Relaxed structures from a DFT study of a vacancy of Si next to interstitial H in SiGe (F-43m); an ordered alloy

They can include metastable forms, forms that only their symmetry keeps from distorting, and reference structures, such as a clean host or a free molecule. Many lattices were held, and may come from another functional. Learned potentials proposed many of the starting structures, and made any amorphous part.

A supercell with the defect (108 Ge, 1 H and 107 Si atoms, charge -2, net moment 1 μB), relaxed in HSE06:
216
Lattice="-0.0001 0 -16.6403 16.6402 0 0.0001 0 -16.6402 0" pbc="T T T"
Ge 13.867 -8.322 -16.638
Ge 11.086 -5.552 -16.634
Ge 8.315 -2.777 -16.639
Si 1.38 -15.281 -15.281
Si 6.928 -15.26 -15.259
Si 12.484 -15.258 -15.256
Si 4.155 -12.482 -15.257
Si 9.705 -12.483 -15.254
Si 15.256 -12.485 -15.255
Si 1.391 -9.705 -15.255
Si 6.927 -9.706 -15.254
Si 12.482 -9.708 -15.252
Si 4.157 -6.933 -15.268
Si 15.262 -6.929 -15.263
Si 1.382 -4.167 -15.281
Si 6.925 -4.17 -15.259
Si 12.486 -4.163 -15.26
Si 4.14 -1.407 -15.277
Si 9.708 -1.391 -15.256
Si 15.261 -1.398 -15.273
Si 9.7 -6.936 -15.247
Ge 0.004 -13.883 -13.878
Ge 5.544 -13.868 -13.871
Ge 11.095 -13.87 -13.868
Ge 2.769 -11.094 -13.866
Ge 8.318 -11.092 -13.868
Ge 13.869 -11.096 -13.864
Ge -0.001 -8.321 -13.869
Ge 5.536 -8.314 -13.871
Ge 11.095 -8.32 -13.863
Ge 13.871 -5.55 -13.869
Ge 2.766 -5.546 -13.882
Ge 8.312 -5.546 -13.863
Ge 0.006 -2.785 -13.881
Ge 5.536 -2.778 -13.881
Ge 11.101 -2.778 -13.872
Ge 2.771 -0.012 -13.882
Ge 8.318 -0.003 -13.871
Ge 13.879 -0.008 -13.879
Si 4.154 -15.256 -12.489
Si 9.707 -15.256 -12.482
Si 15.256 -15.26 -12.481
Si 1.384 -12.48 -12.481
Si 6.931 -12.479 -12.481
Si 12.481 -12.482 -12.479
Si 4.155 -9.704 -12.479
Si 9.705 -9.706 -12.478
Si 15.256 -9.705 -12.476
Si 1.385 -6.93 -12.481
Si 6.924 -6.933 -12.476
Si 12.485 -6.933 -12.475
Si 4.153 -4.163 -12.485
Si 9.713 -4.164 -12.486
Si 15.258 -4.162 -12.48
Si 1.384 -1.392 -12.484
Si 6.926 -1.391 -12.49
Si 12.488 -1.391 -12.485
Ge 2.773 -13.863 -11.098
Ge 8.321 -13.865 -11.095
Ge 13.872 -13.867 -11.093
Ge 0.004 -11.082 -11.078
Ge 5.544 -11.089 -11.093
Ge 11.095 -11.092 -11.091
Ge 2.769 -8.315 -11.085
Ge 8.317 -8.317 -11.09
Ge 13.878 -8.314 -11.08
Ge 0.003 -5.545 -11.083
Ge 5.533 -5.547 -11.085
Ge 11.095 -5.546 -11.091
Ge 2.77 -2.777 -11.091
Ge 8.328 -2.772 -11.112
Ge 13.87 -2.776 -11.09
Ge 0 -0.008 -11.089
Ge 5.544 0.001 -11.099
Ge 11.101 -0.001 -11.098
Si 6.931 -15.251 -9.709
Si 12.486 -15.255 -9.705
Si 1.387 -15.248 -9.713
Si 4.154 -12.472 -9.705
Si 9.707 -12.478 -9.705
Si 15.257 -12.479 -9.7
Si 1.38 -9.68 -9.679
Si 6.928 -9.701 -9.701
Si 12.484 -9.704 -9.702
Si 4.144 -6.926 -9.687
Si 9.707 -6.933 -9.702
Si 15.259 -6.926 -9.685
Si 1.387 -4.157 -9.69
Si 6.949 -4.16 -9.722
Si 12.483 -4.162 -9.702
Si 4.161 -1.386 -9.709
Si 9.71 -1.387 -9.714
Si 15.259 -1.398 -9.694
Ge 2.769 -16.631 -8.329
Ge 8.329 -16.633 -8.327
Ge 0 -13.872 -8.312
Ge 5.544 -13.861 -8.321
Ge 11.101 -13.862 -8.32
Ge 2.771 -11.079 -8.308
Ge 8.319 -11.09 -8.317
Ge 13.879 -11.081 -8.311
Ge 0.022 -8.264 -8.263
Ge 5.538 -8.316 -8.307
Ge 11.098 -8.316 -8.313
Ge 2.76 -5.542 -8.284
Ge 8.315 -5.55 -8.312
Ge 13.877 -5.53 -8.301
Ge 5.574 -2.768 -8.342
Ge 11.092 -2.773 -8.322
Ge 16.627 -2.792 -8.292
Ge 13.867 -0.006 -8.314
Si 4.205 -4.155 -6.958
Si 4.161 -15.251 -6.934
Si 15.259 -15.266 -6.922
Si 9.71 -15.247 -6.933
Si 1.385 -12.476 -6.928
Si 6.927 -12.471 -6.93
Si 12.488 -12.475 -6.929
Si 4.141 -9.684 -6.914
Si 9.708 -9.705 -6.929
Si 15.261 -9.687 -6.922
Si 6.921 -6.928 -6.917
Si 12.489 -6.93 -6.927
Si 9.708 -4.162 -6.932
Si 15.278 -4.196 -6.873
Si 1.386 -1.374 -6.946
Si 6.947 -1.381 -6.939
Si 12.475 -1.391 -6.929
Si 1.347 -6.828 -6.811
Ge 5.574 -16.619 -5.551
Ge 13.87 -2.767 -5.55
Ge 2.873 -2.694 -5.628
Ge 11.092 -16.638 -5.547
Ge 2.77 -13.87 -5.543
Ge 13.87 -13.87 -5.544
Ge 8.328 -13.849 -5.548
Ge 0.006 -11.08 -5.535
Ge 5.537 -11.08 -5.542
Ge 11.101 -11.088 -5.542
Ge 2.775 -8.271 -5.519
Ge 8.316 -8.322 -5.543
Ge 13.881 -8.301 -5.526
Ge 5.522 -5.563 -5.518
Ge 11.096 -5.546 -5.54
Ge 8.32 -2.776 -5.544
Ge 16.627 -0.028 -5.527
Ge 0.084 -5.338 -5.306
H 2.073 -3.624 -4.699
Si 1.387 -15.271 -4.163
Si 12.483 -15.258 -4.157
Si 6.948 -15.238 -4.16
Si 4.153 -12.476 -4.157
Si 9.713 -12.474 -4.156
Si 15.258 -12.48 -4.158
Si 1.383 -9.68 -4.153
Si 6.926 -9.702 -4.15
Si 12.486 -9.7 -4.157
Si 9.704 -6.934 -4.157
Si 15.278 -6.895 -4.165
Si 6.923 -4.16 -4.161
Si 12.491 -4.164 -4.156
Si 4.204 -1.362 -4.166
Si 9.708 -1.388 -4.158
Si 4.096 -6.87 -4.073
Si 15.278 -1.446 -4.121
Ge 2.544 -5.36 -2.963
Ge 0.087 -3.018 -2.99
Ge 0.003 -13.878 -2.775
Ge 5.533 -13.875 -2.774
Ge 11.095 -13.869 -2.774
Ge 2.766 -11.079 -2.774
Ge 8.313 -11.098 -2.774
Ge 13.871 -11.092 -2.769
Ge 0.006 -8.288 -2.757
Ge 5.531 -8.301 -2.791
Ge 11.086 -8.327 -2.769
Ge 13.862 -5.562 -2.756
Ge 8.31 -5.548 -2.772
Ge 5.522 -2.803 -2.758
Ge 11.096 -2.779 -2.774
Ge 2.759 -0.037 -2.778
Ge 8.315 -0.008 -2.77
Ge 13.876 -0.018 -2.79
Si 4.094 -4.247 -1.452
Si 1.344 -1.51 -1.494
Si 4.144 -15.274 -1.395
Si 9.707 -15.258 -1.387
Si 15.258 -15.275 -1.394
Si 1.386 -12.48 -1.39
Si 6.924 -12.485 -1.387
Si 12.485 -12.485 -1.387
Si 4.157 -9.692 -1.387
Si 9.7 -9.713 -1.384
Si 15.262 -9.698 -1.391
Si 1.45 -6.886 -1.434
Si 6.921 -6.936 -1.384
Si 12.469 -6.939 -1.381
Si 9.704 -4.163 -1.387
Si 15.279 -4.151 -1.426
Si 6.921 -1.403 -1.392
Si 12.489 -1.393 -1.39
Ge 0.023 -0.058 -0.057
Ge 2.769 -13.876 -0.006
Ge 8.317 -13.87 -0.003
Ge 13.877 -13.88 -0.006
Ge -0.001 -11.091 0.001
Ge 5.537 -11.09 -0.006
Ge 11.095 -11.097 0
Ge 2.751 -8.308 -0.012
Ge 8.315 -8.319 -0.001
Ge 0.005 -5.562 -0.033
Ge 5.529 -5.53 -0.021
Ge 2.774 -2.801 -0.05
Ge 13.881 -2.794 -0.019
Ge 5.537 -0.013 -0.005
Ge 11.098 -0.007 -0.004
